Relaxed crystal structures

BeP2N4 (Fd-3m), relaxed in HSEsol:
{"group": "Fd-3m", "origin": 2, "cell": {"a": 7.444}, "sites": [["Be", "8a", 0.125, 0.125, 0.125], ["P", "16d", 0.5, 0.5, 0.5], ["N", "32e", 0.2598, 0.2598, 0.2598]]}

B3P3N8 (P-4), relaxed in HSE06:
{"group": "P-4", "cell": {"a": 3.802, "c": 7.646}, "sites": [["P", "1a", 0, 0, 0], ["B", "1c", 0.5, 0.5, 0], ["P", "2g", 0.5, 0, 0.2661], ["B", "1b", 0, 0, 0.5], ["B", "1d", 0.5, 0.5, 0.5], ["N", "4h", 0.2755, 0.2369, 0.1167], ["N", "4h", 0.2598, 0.7605, 0.3871]]}

B3P3N8 (P-1), no spin, relaxed in HSE06:
{"group": "P-1", "cell": {"a": 7.035, "b": 7.036, "c": 5.321, "alpha": 89.97, "beta": 89.97, "gamma": 119.91}, "sites": [["P", "2i", 0.1743, 0.7722, 0.1321], ["P", "2i", 0.236, 0.4062, 0.1198], ["B", "2i", 0.6027, 0.827, 0.1318], ["B", "2i", 0.1778, 0.77, 0.6209], ["B", "2i", 0.2235, 0.4059, 0.6267], ["P", "2i", 0.5823, 0.8196, 0.6153], ["N", "2i", 0.3317, 0.0379, 0.1192], ["N", "2i", 0.9676, 0.2994, 0.13], ["N", "2i", 0.7006, 0.6721, 0.1341], ["N", "2i", 0.3422, 0.6736, 0.1248], ["N", "2i", 0.3297, 0.0264, 0.6323], ["N", "2i", 0.9703, 0.2957, 0.6176], ["N", "2i", 0.7005, 0.6673, 0.618], ["N", "2i", 0.3215, 0.6588, 0.624]]}

Al3P3N8 (P4332), relaxed in HSE06:
{"group": "P4_332", "cell": {"a": 7.716}, "sites": [["P", "4b", 0.625, 0.625, 0.625], ["Al", "12d", 0.125, 0.3811, 0.8689], ["P", "8c", 0.0044, 0.0044, 0.0044], ["N", "8c", 0.3671, 0.3671, 0.3671], ["N", "24e", 0.1247, 0.1108, 0.374]]}

Al3P3N8 (P-1), no spin, relaxed in HSE06:
{"group": "P-1", "cell": {"a": 7.652, "b": 7.466, "c": 5.932, "alpha": 89.67, "beta": 91.61, "gamma": 119.25}, "sites": [["P", "2i", 0.1612, 0.754, 0.1402], ["P", "2i", 0.2179, 0.3901, 0.1142], ["Al", "2i", 0.5806, 0.8277, 0.1188], ["Al", "2i", 0.1802, 0.7676, 0.6244], ["Al", "2i", 0.2402, 0.4035, 0.631], ["P", "2i", 0.6046, 0.8343, 0.6276], ["N", "2i", 0.3305, 0.0043, 0.1466], ["N", "2i", 0.968, 0.289, 0.1027], ["N", "2i", 0.7024, 0.6727, 0.0957], ["N", "2i", 0.3028, 0.6429, 0.127], ["N", "2i", 0.323, 0.0475, 0.6046], ["N", "2i", 0.9711, 0.3176, 0.642], ["N", "2i", 0.7195, 0.6878, 0.6511], ["N", "2i", 0.37, 0.684, 0.6399]]}

B3P3N8 (C2), relaxed in HSE06:
{"group": "I2", "cell": {"a": 5.933, "b": 5.964, "c": 5.97, "beta": 90.01}, "sites": [["P", "2a", 0, 0.875, 0], ["B", "2b", 0, 0.1163, 0.5], ["P", "4c", 0.6221, -0.014, 0.2561], ["B", "4c", 0.7529, 0.2529, 0.873], ["N", "4c", 0.0395, 0.2722, 0.2857], ["N", "4c", 0.9622, 0.7147, 0.7806], ["N", "4c", 0.2799, 0.5351, 0.5304], ["N", "4c", 0.7141, 0.459, 0.0285]]}

BeP2N4 (I-42d), relaxed in HSE06:
{"group": "I-42d", "cell": {"a": 6.127, "c": 6.305}, "sites": [["Be", "4a", 0, 0, 0], ["P", "8d", 0.6159, 0.25, 0.125], ["N", "16e", 0.7739, 0.0376, 0.1607]]}

B3P3N8 (P31c), relaxed in HSE06:
{"group": "P31c", "cell": {"a": 7.154, "c": 5.22}, "sites": [["P", "6c", 0.0684, 0.5151, 0.6558], ["B", "6c", 0.2317, 0.161, 0.4381], ["N", "6c", 0.6584, 0.611, 0.4245], ["N", "6c", 0.3075, 0.3048, 0.6868], ["N", "2b", "1/3", "2/3", 0.5932], ["N", "2a", 0, 0, 0.4377]]}

B3P3N8 (Cc), no spin, relaxed in HSE06:
{"group": "Cc", "cell": {"a": 7.14, "b": 12.359, "c": 5.189, "beta": 90.1}, "sites": [["P", "4a", 0.298, 0.2156, 0.656], ["P", "4a", 0.5255, 0.0409, 0.6472], ["B", "4a", 0.6877, 0.244, 0.6471], ["B", "4a", 0.211, 0.955, 0.44], ["P", "4a", 0.9613, 0.1208, 0.4419], ["B", "4a", 0.8401, 0.9155, 0.4316], ["N", "4a", 0.64, 0.9759, 0.4198], ["N", "4a", 0.2251, 0.8278, 0.4311], ["N", "4a", 0.1535, 0.1964, 0.4129], ["N", "4a", 0.3119, 0.003, 0.6831], ["N", "4a", 0.8408, 0.1573, 0.6902], ["N", "4a", 0.8405, 0.8451, 0.6812], ["N", "4a", 0.5107, 0.1708, 0.5865], ["N", "4a", 0.0051, -0.0058, 0.437]]}

B3P3N8 (Cc), relaxed in HSE06:
{"group": "Cc", "cell": {"a": 7.14, "b": 12.359, "c": 5.189, "beta": 90.1}, "sites": [["P", "4a", 0.298, 0.2156, 0.656], ["P", "4a", 0.5255, 0.0409, 0.6472], ["B", "4a", 0.6877, 0.244, 0.6471], ["B", "4a", 0.211, 0.955, 0.44], ["P", "4a", 0.9613, 0.1208, 0.4419], ["B", "4a", 0.8401, 0.9155, 0.4316], ["N", "4a", 0.64, 0.9759, 0.4199], ["N", "4a", 0.2251, 0.8278, 0.4311], ["N", "4a", 0.1535, 0.1964, 0.4129], ["N", "4a", 0.3119, 0.003, 0.6831], ["N", "4a", 0.8408, 0.1573, 0.6902], ["N", "4a", 0.8405, 0.8451, 0.6812], ["N", "4a", 0.5107, 0.1708, 0.5865], ["N", "4a", 0.0051, -0.0058, 0.437]]}
